Relaxed structures from a DFT study of a neutral In atom on Ga's site in clean GaN(000-1)-2×2 with Ga adatoms

They can include metastable forms and reference structures, such as a clean host or a free molecule. Learned potentials proposed many of the starting structures, and made any amorphous part.

A slab (Ga62H18InN63), relaxed in r2SCAN+rVV10 with the first 45 atoms held:
144
Lattice="11.0051 0 0 -5.5026 9.5307 0 0 0 27.5" pbc="T T F"
H 3.243 0.852 6
H 8.646 2.382 6
H -0.883 3.12 6
H -2.26 4.028 6
H 3.143 5.559 6
H 4.619 6.297 6
H 3.243 7.205 6
H -2.359 8.736 6
H -0.883 9.474 6
N 3.668 0 6.337
N -1.834 3.177 6.337
N 3.668 6.354 6.337
H 9.171 0 6.707
H 0.917 1.588 6.707
H 6.42 1.588 6.707
H 3.668 3.177 6.707
H 0.917 4.765 6.707
H 6.42 4.765 6.707
H -1.834 6.354 6.707
H -4.585 7.942 6.707
H 0.917 7.942 6.707
Ga 3.668 0 8.277
Ga 9.171 0 8.277
Ga 0.917 1.588 8.277
Ga 6.42 1.588 8.277
Ga -1.834 3.177 8.277
Ga 3.668 3.177 8.277
Ga 0.917 4.765 8.277
Ga 6.42 4.765 8.277
Ga -1.834 6.354 8.277
Ga 3.668 6.354 8.277
Ga -4.585 7.942 8.277
Ga 0.917 7.942 8.277
N 1.834 0 8.915
N 7.337 0 8.915
N -0.917 1.588 8.915
N 4.586 1.588 8.915
N 1.834 3.177 8.915
N 7.337 3.177 8.915
N -0.917 4.765 8.915
N 4.585 4.765 8.915
N -3.668 6.354 8.915
N 1.834 6.354 8.915
N -0.917 7.942 8.915
N 4.585 7.942 8.915
Ga 7.337 0.001 10.849
Ga 1.835 3.178 10.849
Ga -3.668 6.355 10.849
Ga 4.584 1.586 10.868
Ga 10.085 1.591 10.861
Ga 7.34 3.176 10.861
Ga -0.918 4.763 10.868
Ga 4.582 4.768 10.861
Ga 1.838 6.352 10.86
Ga -0.92 7.945 10.861
Ga 4.584 7.94 10.868
Ga -3.665 9.529 10.861
N 9.17 0.002 11.507
N 0.917 1.588 11.497
N 6.422 1.59 11.507
N 3.667 3.18 11.508
N 9.17 3.174 11.513
N 0.92 4.766 11.508
N 6.419 4.764 11.497
N -1.834 6.356 11.507
N 3.667 6.351 11.514
N -4.583 7.943 11.507
N 0.917 7.941 11.497
N -1.836 9.528 11.513
Ga 0.917 1.588 13.434
Ga 6.421 4.765 13.435
Ga 0.917 7.943 13.434
Ga 9.167 0.004 13.452
Ga 6.425 1.59 13.452
Ga 3.665 3.183 13.453
Ga 9.169 3.171 13.458
Ga 0.925 4.765 13.454
Ga 3.665 6.347 13.459
Ga -1.836 6.359 13.452
Ga -4.58 7.941 13.452
Ga -1.838 9.526 13.458
N 1.827 0.009 14.103
N -0.905 1.587 14.103
N 4.584 1.591 14.063
N 1.828 3.166 14.107
N 7.331 3.188 14.103
N -0.914 4.766 14.063
N 4.598 4.765 14.108
N 7.332 6.343 14.102
N 1.827 6.365 14.108
N -0.905 7.943 14.103
N 4.584 7.941 14.063
N 1.827 9.521 14.102
Ga 4.584 1.592 15.99
Ga -0.913 4.766 15.99
Ga 4.584 7.939 15.99
Ga 1.819 0.019 16.056
Ga -0.893 1.585 16.056
Ga 1.82 3.152 16.063
Ga 7.327 3.2 16.056
Ga 4.615 4.765 16.064
Ga 7.328 6.331 16.055
Ga 1.819 6.379 16.064
Ga -0.893 7.945 16.056
Ga 1.819 9.511 16.055
N 3.667 0.004 16.619
N 6.417 1.592 16.619
N -1.829 3.178 16.619
N 3.667 3.179 16.63
N 0.92 4.765 16.629
N -1.83 6.353 16.619
N 3.667 6.352 16.629
N 6.417 7.938 16.619
N 3.666 9.526 16.619
N 0.913 1.581 16.843
N 6.428 4.766 16.843
N 0.913 7.95 16.843
Ga 3.721 0.116 18.54
Ga 6.293 1.601 18.541
Ga -1.76 3.28 18.54
Ga -1.76 6.251 18.541
Ga 6.293 7.929 18.541
Ga 3.721 9.415 18.541
Ga 3.712 3.101 18.564
Ga 0.829 4.765 18.564
Ga 3.712 6.43 18.564
Ga 0.907 1.572 18.929
Ga 6.439 4.765 18.929
Ga 0.907 7.959 18.929
N 4.578 1.602 19.226
N -0.902 4.765 19.226
N 4.578 7.929 19.226
N 7.389 0.112 19.302
N 9.965 1.578 19.302
N 7.407 3.076 19.302
N 1.871 3.241 19.286
N 4.512 4.765 19.286
N 1.871 6.29 19.286
N -3.598 6.455 19.303
N -1.04 7.953 19.302
N -3.616 9.419 19.302
Ga 8.254 1.588 20.237
Ga -2.751 7.942 20.237
In 2.751 4.765 20.624

A slab (Ga62H18InN63), relaxed in r2SCAN+rVV10 with the first 45 atoms held:
144
Lattice="11.0051 0 0 -5.5026 9.5307 0 0 0 27.5" pbc="T T F"
H 3.243 0.852 6
H 8.646 2.382 6
H -0.883 3.12 6
H -2.26 4.028 6
H 3.143 5.559 6
H 4.619 6.297 6
H 3.243 7.205 6
H -2.359 8.736 6
H -0.883 9.474 6
N 3.668 0 6.337
N -1.834 3.177 6.337
N 3.668 6.354 6.337
H 9.171 0 6.707
H 0.917 1.588 6.707
H 6.42 1.588 6.707
H 3.668 3.177 6.707
H 0.917 4.765 6.707
H 6.42 4.765 6.707
H -1.834 6.354 6.707
H -4.585 7.942 6.707
H 0.917 7.942 6.707
Ga 3.668 0 8.277
Ga 9.171 0 8.277
Ga 0.917 1.588 8.277
Ga 6.42 1.588 8.277
Ga -1.834 3.177 8.277
Ga 3.668 3.177 8.277
Ga 0.917 4.765 8.277
Ga 6.42 4.765 8.277
Ga -1.834 6.354 8.277
Ga 3.668 6.354 8.277
Ga -4.585 7.942 8.277
Ga 0.917 7.942 8.277
N 1.834 0 8.915
N 7.337 0 8.915
N -0.917 1.588 8.915
N 4.586 1.588 8.915
N 1.834 3.177 8.915
N 7.337 3.177 8.915
N -0.917 4.765 8.915
N 4.585 4.765 8.915
N -3.668 6.354 8.915
N 1.834 6.354 8.915
N -0.917 7.942 8.915
N 4.585 7.942 8.915
Ga 7.337 0.002 10.849
Ga 1.835 3.178 10.849
Ga -3.667 6.355 10.849
Ga 1.837 -0.001 10.861
Ga -0.919 1.591 10.861
Ga 4.584 1.586 10.868
Ga 7.34 3.175 10.861
Ga -0.919 4.763 10.868
Ga 4.582 4.768 10.861
Ga 1.838 6.353 10.861
Ga -0.92 7.944 10.861
Ga 4.584 7.94 10.868
N 9.17 0.003 11.506
N 0.917 1.588 11.5
N 6.421 1.589 11.51
N 3.668 3.18 11.506
N 9.169 3.174 11.512
N 0.92 4.767 11.506
N 6.419 4.764 11.496
N -1.834 6.356 11.51
N 3.667 6.352 11.516
N -4.583 7.943 11.506
N 0.917 7.941 11.496
N -1.835 9.528 11.512
Ga 0.917 1.588 13.44
Ga 6.42 4.765 13.433
Ga 0.917 7.942 13.433
Ga 9.167 0.006 13.45
Ga 6.423 1.589 13.457
Ga 3.665 3.183 13.45
Ga 9.167 3.171 13.455
Ga 0.924 4.766 13.45
Ga -1.836 6.357 13.457
Ga 3.667 6.351 13.462
Ga -4.578 7.942 13.45
Ga -1.838 9.524 13.455
N 1.83 0.007 14.103
N -0.909 1.588 14.103
N 4.58 1.589 14.066
N 1.83 3.17 14.102
N 7.33 3.188 14.105
N -0.914 4.761 14.066
N 4.598 4.764 14.105
N 7.33 6.343 14.103
N 1.827 6.365 14.105
N -0.904 7.942 14.105
N 4.588 7.947 14.066
N 1.828 9.519 14.103
Ga 4.57 1.589 15.993
Ga -0.909 4.752 15.993
Ga 4.593 7.956 15.993
Ga 1.822 0.02 16.057
Ga -0.894 1.588 16.057
Ga 1.823 3.157 16.056
Ga 7.323 3.201 16.056
Ga 4.613 4.765 16.056
Ga 7.323 6.33 16.055
Ga 1.82 6.378 16.056
Ga -0.889 7.942 16.056
Ga 1.82 9.507 16.055
N 9.166 0.004 16.64
N 6.41 1.588 16.607
N 3.667 3.183 16.64
N 9.166 3.173 16.64
N 0.923 4.768 16.64
N -1.83 6.345 16.607
N 3.673 6.362 16.607
N -4.58 7.94 16.64
N -1.835 9.525 16.64
N 0.917 1.589 16.803
N 6.42 4.766 16.848
N 0.917 7.942 16.848
Ga 6.262 1.588 18.515
Ga -1.756 6.217 18.515
Ga 3.747 6.49 18.515
Ga 3.741 0.065 18.57
Ga 3.741 3.112 18.57
Ga -1.814 3.273 18.57
Ga 0.824 4.796 18.57
Ga 6.327 7.911 18.57
Ga 3.688 9.435 18.57
Ga 6.42 4.765 18.935
Ga 0.917 7.942 18.935
In 0.917 1.588 19.102
N 4.558 1.588 19.233
N -0.904 4.742 19.232
N 4.599 7.966 19.232
N 7.341 0.099 19.307
N 7.341 3.078 19.306
N 4.497 4.811 19.306
N 1.918 6.3 19.307
N -3.585 6.407 19.307
N -1.005 7.897 19.306
N 9.819 1.588 19.403
N 1.969 3.41 19.403
N -3.534 9.298 19.403
Ga 8.119 1.588 20.282
Ga 2.819 4.882 20.282
Ga -2.684 7.825 20.282

A slab (Ga62H18InN63), relaxed in r2SCAN+rVV10 with the first 45 atoms held:
144
Lattice="11.0051 0 0 -5.5026 9.5307 0 0 0 27.5" pbc="T T F"
H 3.243 0.852 6
H 8.646 2.382 6
H -0.883 3.12 6
H -2.26 4.028 6
H 3.143 5.559 6
H 4.619 6.297 6
H 3.243 7.205 6
H -2.359 8.736 6
H -0.883 9.474 6
N 3.668 0 6.337
N -1.834 3.177 6.337
N 3.668 6.354 6.337
H 9.171 0 6.707
H 0.917 1.588 6.707
H 6.42 1.588 6.707
H 3.668 3.177 6.707
H 0.917 4.765 6.707
H 6.42 4.765 6.707
H -1.834 6.354 6.707
H -4.585 7.942 6.707
H 0.917 7.942 6.707
Ga 3.668 0 8.277
Ga 9.171 0 8.277
Ga 0.917 1.588 8.277
Ga 6.42 1.588 8.277
Ga -1.834 3.177 8.277
Ga 3.668 3.177 8.277
Ga 0.917 4.765 8.277
Ga 6.42 4.765 8.277
Ga -1.834 6.354 8.277
Ga 3.668 6.354 8.277
Ga -4.585 7.942 8.277
Ga 0.917 7.942 8.277
N 1.834 0 8.915
N 7.337 0 8.915
N -0.917 1.588 8.915
N 4.586 1.588 8.915
N 1.834 3.177 8.915
N 7.337 3.177 8.915
N -0.917 4.765 8.915
N 4.585 4.765 8.915
N -3.668 6.354 8.915
N 1.834 6.354 8.915
N -0.917 7.942 8.915
N 4.585 7.942 8.915
Ga 7.339 0 10.849
Ga 1.835 3.179 10.849
Ga -3.667 6.356 10.849
Ga 4.584 1.587 10.869
Ga 10.084 1.591 10.861
Ga 7.342 3.176 10.859
Ga -0.919 4.763 10.869
Ga 4.582 4.768 10.862
Ga 1.837 6.353 10.86
Ga -0.92 7.943 10.861
Ga 4.585 7.941 10.869
Ga -3.666 9.528 10.859
N 9.171 0.003 11.511
N 0.916 1.586 11.494
N 6.425 1.59 11.502
N 3.667 3.181 11.508
N 9.169 3.174 11.517
N 0.919 4.768 11.506
N 6.421 4.764 11.494
N -1.835 6.356 11.511
N 3.665 6.353 11.512
N -4.583 7.943 11.512
N 0.917 7.941 11.498
N -1.838 9.525 11.508
Ga 0.915 1.587 13.43
Ga 6.433 1.588 13.445
Ga 6.422 4.767 13.43
Ga 0.918 7.94 13.437
Ga 9.17 0.006 13.457
Ga 3.664 3.185 13.456
Ga 9.167 3.172 13.464
Ga 0.921 4.769 13.451
Ga -1.839 6.357 13.457
Ga 3.663 6.352 13.456
Ga -4.579 7.943 13.459
Ga -1.84 9.519 13.45
N 4.591 1.58 14.034
N 1.828 0.014 14.112
N -0.903 1.589 14.112
N 1.819 3.167 14.092
N 7.327 3.189 14.112
N -0.916 4.766 14.068
N 4.602 4.774 14.093
N 7.329 6.342 14.11
N 1.828 6.364 14.117
N -0.904 7.94 14.106
N 4.585 7.942 14.068
N 1.829 9.519 14.104
Ga 4.594 1.574 15.949
Ga 1.808 3.156 16.043
Ga -0.916 4.763 15.994
Ga 4.617 4.777 16.044
Ga 4.587 7.941 15.994
Ga 1.821 0.03 16.07
Ga -0.887 1.591 16.067
Ga 7.317 3.203 16.07
Ga 7.319 6.33 16.066
Ga 1.823 6.373 16.077
Ga -0.888 7.937 16.057
Ga 1.824 9.503 16.056
N 3.672 3.17 16.51
N 3.675 0.002 16.623
N 9.174 0.001 16.621
N 6.415 1.584 16.623
N 9.167 3.177 16.627
N 0.916 4.761 16.646
N -1.837 6.351 16.621
N 3.672 6.353 16.646
N -4.583 7.946 16.627
N 0.921 1.597 16.879
N 6.41 4.767 16.879
N 0.916 7.944 16.861
Ga 3.754 0.047 18.542
Ga 6.336 1.538 18.542
Ga -1.789 6.241 18.542
Ga 3.743 9.435 18.542
In 3.756 3.025 18.606
Ga -1.786 3.278 18.55
Ga 0.769 4.774 18.574
Ga 3.735 6.486 18.574
Ga 6.308 7.951 18.55
Ga 0.898 1.594 18.996
Ga 6.424 4.784 18.996
Ga 0.914 7.947 18.955
N -0.949 4.764 19.244
N 4.602 7.969 19.244
N 7.435 0.079 19.316
N 9.958 1.593 19.321
N 7.384 3.064 19.317
N 1.883 6.269 19.314
N -3.608 6.468 19.321
N -1.035 7.896 19.316
N -3.594 9.433 19.318
N 4.697 1.396 19.378
N 1.782 3.319 19.458
N 4.488 4.881 19.457
Ga 8.251 1.581 20.268
Ga 2.713 4.831 20.312
Ga -2.743 7.941 20.268

A slab (Ga62H18InN63), relaxed in r2SCAN+rVV10 with the first 45 atoms held:
144
Lattice="11.0051 0 0 -5.5026 9.5307 0 0 0 27.5" pbc="T T F"
H 3.243 0.852 6
H 8.646 2.382 6
H -0.883 3.12 6
H -2.26 4.028 6
H 3.143 5.559 6
H 4.619 6.297 6
H 3.243 7.205 6
H -2.359 8.736 6
H -0.883 9.474 6
N 3.668 0 6.337
N -1.834 3.177 6.337
N 3.668 6.354 6.337
H 9.171 0 6.707
H 0.917 1.588 6.707
H 6.42 1.588 6.707
H 3.668 3.177 6.707
H 0.917 4.765 6.707
H 6.42 4.765 6.707
H -1.834 6.354 6.707
H -4.585 7.942 6.707
H 0.917 7.942 6.707
Ga 3.668 0 8.277
Ga 9.171 0 8.277
Ga 0.917 1.588 8.277
Ga 6.42 1.588 8.277
Ga -1.834 3.177 8.277
Ga 3.668 3.177 8.277
Ga 0.917 4.765 8.277
Ga 6.42 4.765 8.277
Ga -1.834 6.354 8.277
Ga 3.668 6.354 8.277
Ga -4.585 7.942 8.277
Ga 0.917 7.942 8.277
N 1.834 0 8.915
N 7.337 0 8.915
N -0.917 1.588 8.915
N 4.586 1.588 8.915
N 1.834 3.177 8.915
N 7.337 3.177 8.915
N -0.917 4.765 8.915
N 4.585 4.765 8.915
N -3.668 6.354 8.915
N 1.834 6.354 8.915
N -0.917 7.942 8.915
N 4.585 7.942 8.915
Ga 7.338 0.001 10.851
Ga 4.588 1.583 10.866
Ga 10.08 1.589 10.858
Ga 1.835 3.179 10.852
Ga 7.341 3.175 10.863
Ga -0.923 4.764 10.866
Ga 4.587 4.771 10.858
Ga -3.668 6.355 10.851
Ga 1.838 6.358 10.858
Ga -0.921 7.945 10.863
Ga 4.584 7.939 10.871
Ga -3.664 9.524 10.858
N 9.169 0.002 11.514
N 0.911 1.578 11.48
N 6.424 1.589 11.512
N 3.679 3.18 11.49
N 9.17 3.173 11.521
N 0.914 4.776 11.49
N 6.421 4.764 11.501
N -1.836 6.358 11.512
N 3.666 6.35 11.519
N -4.583 7.942 11.514
N 0.915 7.943 11.501
N -1.837 9.528 11.521
Ga 0.909 1.574 13.411
Ga 3.685 3.184 13.429
Ga 0.915 4.783 13.429
Ga 6.424 4.764 13.44
Ga 0.914 7.945 13.44
Ga 9.167 0.002 13.461
Ga 6.43 1.588 13.459
Ga 9.17 3.169 13.469
Ga 3.664 6.346 13.467
Ga -1.839 6.363 13.459
Ga -4.582 7.94 13.461
Ga -1.84 9.526 13.469
N 1.831 3.172 13.973
N 1.823 0.012 14.124
N -0.901 1.584 14.124
N 4.588 1.589 14.07
N 7.332 3.187 14.121
N -0.918 4.768 14.07
N 4.602 4.765 14.117
N 7.33 6.342 14.114
N 1.825 6.368 14.117
N -0.906 7.943 14.121
N 4.584 7.94 14.075
N 1.827 9.519 14.114
Ga 4.621 1.573 15.997
Ga -0.948 4.788 15.997
Ga 4.579 7.931 16.003
Ga 10.084 1.557 16.084
In 1.808 3.132 16.091
Ga 7.328 3.197 16.079
Ga 4.648 4.774 16.076
Ga 7.32 6.325 16.07
Ga 1.811 6.412 16.076
Ga -0.895 7.945 16.079
Ga -3.693 9.511 16.084
Ga 1.818 9.502 16.07
N 3.662 0.007 16.642
N 6.442 1.579 16.642
N -1.825 3.175 16.642
N 3.662 6.343 16.64
N -1.853 6.368 16.642
N 6.406 7.912 16.644
N 3.649 9.504 16.644
N 3.817 3.17 16.69
N 0.837 4.891 16.69
N 6.444 4.767 16.88
N 0.907 7.965 16.88
N 0.834 1.445 16.958
Ga 3.723 0.098 18.569
Ga 6.299 1.574 18.56
Ga 3.767 3.061 18.598
Ga -1.777 3.273 18.569
Ga 0.768 4.793 18.598
Ga -1.786 6.242 18.56
Ga 3.725 6.452 18.564
Ga 6.297 7.933 18.568
Ga 3.722 9.42 18.567
Ga 0.9 1.558 19.003
Ga 6.425 4.762 18.972
Ga 0.912 7.945 18.972
N 7.394 0.097 19.338
N 4.596 1.561 19.282
N 7.388 3.064 19.328
N 1.891 3.276 19.306
N -0.946 4.761 19.282
N -3.613 6.452 19.338
N -1.04 7.931 19.328
N 4.582 7.936 19.251
N 9.953 1.581 19.354
N 4.47 4.767 19.35
N 1.893 6.254 19.35
N -3.607 9.41 19.354
Ga 8.238 1.584 20.28
Ga 2.749 4.761 20.269
Ga -2.747 7.926 20.28

A slab (Ga62H18InN63), relaxed in r2SCAN+rVV10 with the first 45 atoms held:
144
Lattice="11.0051 0 0 -5.5026 9.5307 0 0 0 27.5" pbc="T T F"
H 3.243 0.852 6
H 8.646 2.382 6
H -0.883 3.12 6
H -2.26 4.028 6
H 3.143 5.559 6
H 4.619 6.297 6
H 3.243 7.205 6
H -2.359 8.736 6
H -0.883 9.474 6
N 3.668 0 6.337
N -1.834 3.177 6.337
N 3.668 6.354 6.337
H 9.171 0 6.707
H 0.917 1.588 6.707
H 6.42 1.588 6.707
H 3.668 3.177 6.707
H 0.917 4.765 6.707
H 6.42 4.765 6.707
H -1.834 6.354 6.707
H -4.585 7.942 6.707
H 0.917 7.942 6.707
Ga 3.668 0 8.277
Ga 9.171 0 8.277
Ga 0.917 1.588 8.277
Ga 6.42 1.588 8.277
Ga -1.834 3.177 8.277
Ga 3.668 3.177 8.277
Ga 0.917 4.765 8.277
Ga 6.42 4.765 8.277
Ga -1.834 6.354 8.277
Ga 3.668 6.354 8.277
Ga -4.585 7.942 8.277
Ga 0.917 7.942 8.277
N 1.834 0 8.915
N 7.337 0 8.915
N -0.917 1.588 8.915
N 4.586 1.588 8.915
N 1.834 3.177 8.915
N 7.337 3.177 8.915
N -0.917 4.765 8.915
N 4.585 4.765 8.915
N -3.668 6.354 8.915
N 1.834 6.354 8.915
N -0.917 7.942 8.915
N 4.585 7.942 8.915
Ga 1.83 3.18 10.846
Ga 1.839 9.529 10.846
Ga -0.919 1.591 10.863
Ga 4.584 1.586 10.873
Ga 7.344 3.179 10.858
Ga -0.918 4.763 10.871
Ga 4.584 4.773 10.858
Ga -3.668 6.355 10.851
Ga 1.837 6.353 10.863
Ga -0.919 7.939 10.858
Ga 4.584 7.94 10.871
Ga -3.67 9.528 10.858
N 9.172 0.003 11.513
N 0.917 1.588 11.503
N 6.434 1.59 11.49
N 3.662 3.19 11.49
N 9.171 3.174 11.519
N 0.919 4.768 11.513
N 6.419 4.764 11.503
N -1.836 6.355 11.513
N 3.666 6.353 11.519
N -4.584 7.941 11.513
N 0.916 7.942 11.503
N -1.842 9.518 11.495
Ga 0.919 1.588 13.443
Ga 6.445 1.589 13.429
Ga 3.656 3.199 13.429
Ga 6.419 4.764 13.443
Ga 0.916 7.944 13.443
Ga -1.847 9.509 13.434
Ga 9.172 0.006 13.46
Ga 9.171 3.171 13.465
Ga 0.922 4.769 13.46
Ga -1.84 6.357 13.46
Ga 3.663 6.351 13.465
Ga -4.58 7.939 13.46
N 4.586 1.589 13.925
N 1.826 0.009 14.118
N -0.902 1.588 14.121
N 1.827 3.168 14.116
N 7.332 3.188 14.118
N -0.917 4.766 14.07
N 4.597 4.767 14.118
N 7.329 6.341 14.119
N 1.826 6.367 14.121
N -0.906 7.94 14.118
N 4.586 7.943 14.07
N 1.83 9.52 14.116
In 4.586 1.589 16.021
Ga -0.917 4.766 15.996
Ga 4.586 7.943 15.996
Ga -0.884 1.588 16.08
Ga 1.789 3.18 16.076
Ga 7.362 3.215 16.077
Ga 4.606 4.806 16.077
Ga 7.32 6.326 16.079
Ga 1.818 6.382 16.08
Ga -0.897 7.901 16.077
Ga -3.714 9.528 16.077
Ga 1.86 9.493 16.076
N -1.805 3.185 16.645
N 0.896 4.787 16.646
N -1.842 6.325 16.646
N 3.66 6.383 16.645
N 6.399 7.921 16.646
N 3.697 9.523 16.646
N 6.578 1.588 16.694
N 3.589 3.314 16.694
N -1.913 9.394 16.694
N 0.926 1.589 16.879
N 6.416 4.758 16.879
N 0.913 7.95 16.879
Ga 3.71 0.072 18.589
Ga 6.336 1.588 18.589
Ga 3.71 3.105 18.589
Ga -1.768 3.283 18.569
Ga 0.793 4.769 18.569
Ga -1.775 6.244 18.569
Ga 3.727 6.464 18.569
Ga 6.295 7.938 18.569
Ga 3.734 9.425 18.569
Ga 0.92 1.589 18.979
Ga 6.418 4.763 18.979
Ga 0.915 7.945 18.979
N 4.586 1.589 19.17
N 9.974 1.589 19.331
N -0.917 4.765 19.268
N 1.891 6.255 19.331
N -3.611 6.452 19.331
N 4.586 7.942 19.268
N 7.408 0.099 19.361
N 7.408 3.078 19.361
N 1.885 3.288 19.361
N 4.464 4.777 19.361
N -1.038 7.93 19.361
N -3.618 9.42 19.361
Ga 8.278 1.589 20.295
Ga 2.74 4.786 20.295
Ga -2.763 7.922 20.296

A slab (Ga62H18InN63), relaxed in r2SCAN+rVV10 with the first 45 atoms held:
144
Lattice="11.0051 0 0 -5.5026 9.5307 0 0 0 27.5" pbc="T T F"
H 3.243 0.852 6
H 8.646 2.382 6
H -0.883 3.12 6
H -2.26 4.028 6
H 3.143 5.559 6
H 4.619 6.297 6
H 3.243 7.205 6
H -2.359 8.736 6
H -0.883 9.474 6
N 3.668 0 6.337
N -1.834 3.177 6.337
N 3.668 6.354 6.337
H 9.171 0 6.707
H 0.917 1.588 6.707
H 6.42 1.588 6.707
H 3.668 3.177 6.707
H 0.917 4.765 6.707
H 6.42 4.765 6.707
H -1.834 6.354 6.707
H -4.585 7.942 6.707
H 0.917 7.942 6.707
Ga 3.668 0 8.277
Ga 9.171 0 8.277
Ga 0.917 1.588 8.277
Ga 6.42 1.588 8.277
Ga -1.834 3.177 8.277
Ga 3.668 3.177 8.277
Ga 0.917 4.765 8.277
Ga 6.42 4.765 8.277
Ga -1.834 6.354 8.277
Ga 3.668 6.354 8.277
Ga -4.585 7.942 8.277
Ga 0.917 7.942 8.277
N 1.834 0 8.915
N 7.337 0 8.915
N -0.917 1.588 8.915
N 4.586 1.588 8.915
N 1.834 3.177 8.915
N 7.337 3.177 8.915
N -0.917 4.765 8.915
N 4.585 4.765 8.915
N -3.668 6.354 8.915
N 1.834 6.354 8.915
N -0.917 7.942 8.915
N 4.585 7.942 8.915
Ga 10.066 1.59 10.847
Ga 1.844 3.194 10.835
Ga -3.656 9.513 10.847
Ga 7.334 0.001 10.853
Ga 4.582 1.586 10.875
Ga 7.337 3.175 10.865
Ga -0.918 4.761 10.875
Ga 4.584 4.77 10.865
Ga -3.666 6.352 10.853
Ga 1.839 6.355 10.865
Ga -0.919 7.941 10.865
Ga 4.585 7.941 10.875
N 0.916 1.586 11.365
N 9.166 0.002 11.522
N 6.421 1.589 11.52
N 3.67 3.182 11.522
N 9.166 3.174 11.527
N 0.921 4.769 11.522
N 6.419 4.764 11.504
N -1.834 6.355 11.52
N 3.667 6.352 11.526
N -4.581 7.939 11.522
N 0.916 7.941 11.504
N -1.834 9.525 11.527
Ga 6.419 4.765 13.446
Ga 0.917 7.942 13.446
In 0.917 1.588 13.46
Ga 6.419 1.588 13.471
Ga 3.696 3.209 13.474
Ga 9.129 3.184 13.479
Ga 0.931 4.805 13.474
Ga -1.834 6.353 13.471
Ga 3.668 6.354 13.477
Ga 6.434 7.902 13.473
Ga -1.807 9.498 13.479
Ga 3.627 9.523 13.473
N 4.577 1.588 14.082
N 7.302 3.192 14.132
N -0.913 4.758 14.082
N 4.616 4.786 14.132
N 7.34 6.316 14.13
N 1.837 6.391 14.132
N -0.886 7.92 14.132
N 4.59 7.949 14.082
N 1.8 9.515 14.13
N 9.948 1.588 14.183
N 1.904 3.298 14.182
N -3.599 9.409 14.183
Ga 4.585 1.588 16.01
Ga -0.917 4.765 16.01
Ga 4.586 7.942 16.01
Ga 10.083 1.588 16.116
Ga 1.836 3.181 16.115
Ga 7.317 3.202 16.087
Ga 4.617 4.768 16.087
Ga 7.324 6.324 16.086
Ga 1.821 6.383 16.087
Ga -0.885 7.938 16.087
Ga -3.667 9.526 16.116
Ga 1.815 9.505 16.086
N 3.669 6.355 16.65
N 3.685 0 16.664
N 6.418 1.588 16.65
N -1.843 3.191 16.664
N 3.685 3.177 16.664
N 0.909 4.779 16.664
N -1.834 6.352 16.65
N 6.411 7.927 16.664
N 3.66 9.516 16.664
N 0.917 1.588 16.868
N 6.42 4.765 16.893
N 0.917 7.942 16.893
Ga 3.738 0.106 18.582
Ga 6.3 1.588 18.572
Ga 3.738 3.071 18.582
Ga -1.778 3.29 18.582
Ga 0.79 4.772 18.582
Ga -1.775 6.25 18.572
Ga 3.728 6.457 18.572
Ga 6.293 7.934 18.582
Ga 3.725 9.417 18.582
Ga 0.917 1.588 18.974
Ga 6.42 4.765 18.98
Ga 0.917 7.942 18.98
N 7.395 0.103 19.345
N 4.592 1.588 19.277
N 9.967 1.588 19.335
N 7.395 3.073 19.345
N 1.894 3.281 19.336
N -0.92 4.77 19.277
N 4.466 4.766 19.345
N 1.895 6.251 19.345
N -3.608 6.456 19.345
N -1.036 7.94 19.345
N 4.582 7.936 19.277
N -3.608 9.425 19.335
Ga 8.253 1.588 20.282
Ga 2.752 4.766 20.282
Ga -2.751 7.941 20.282
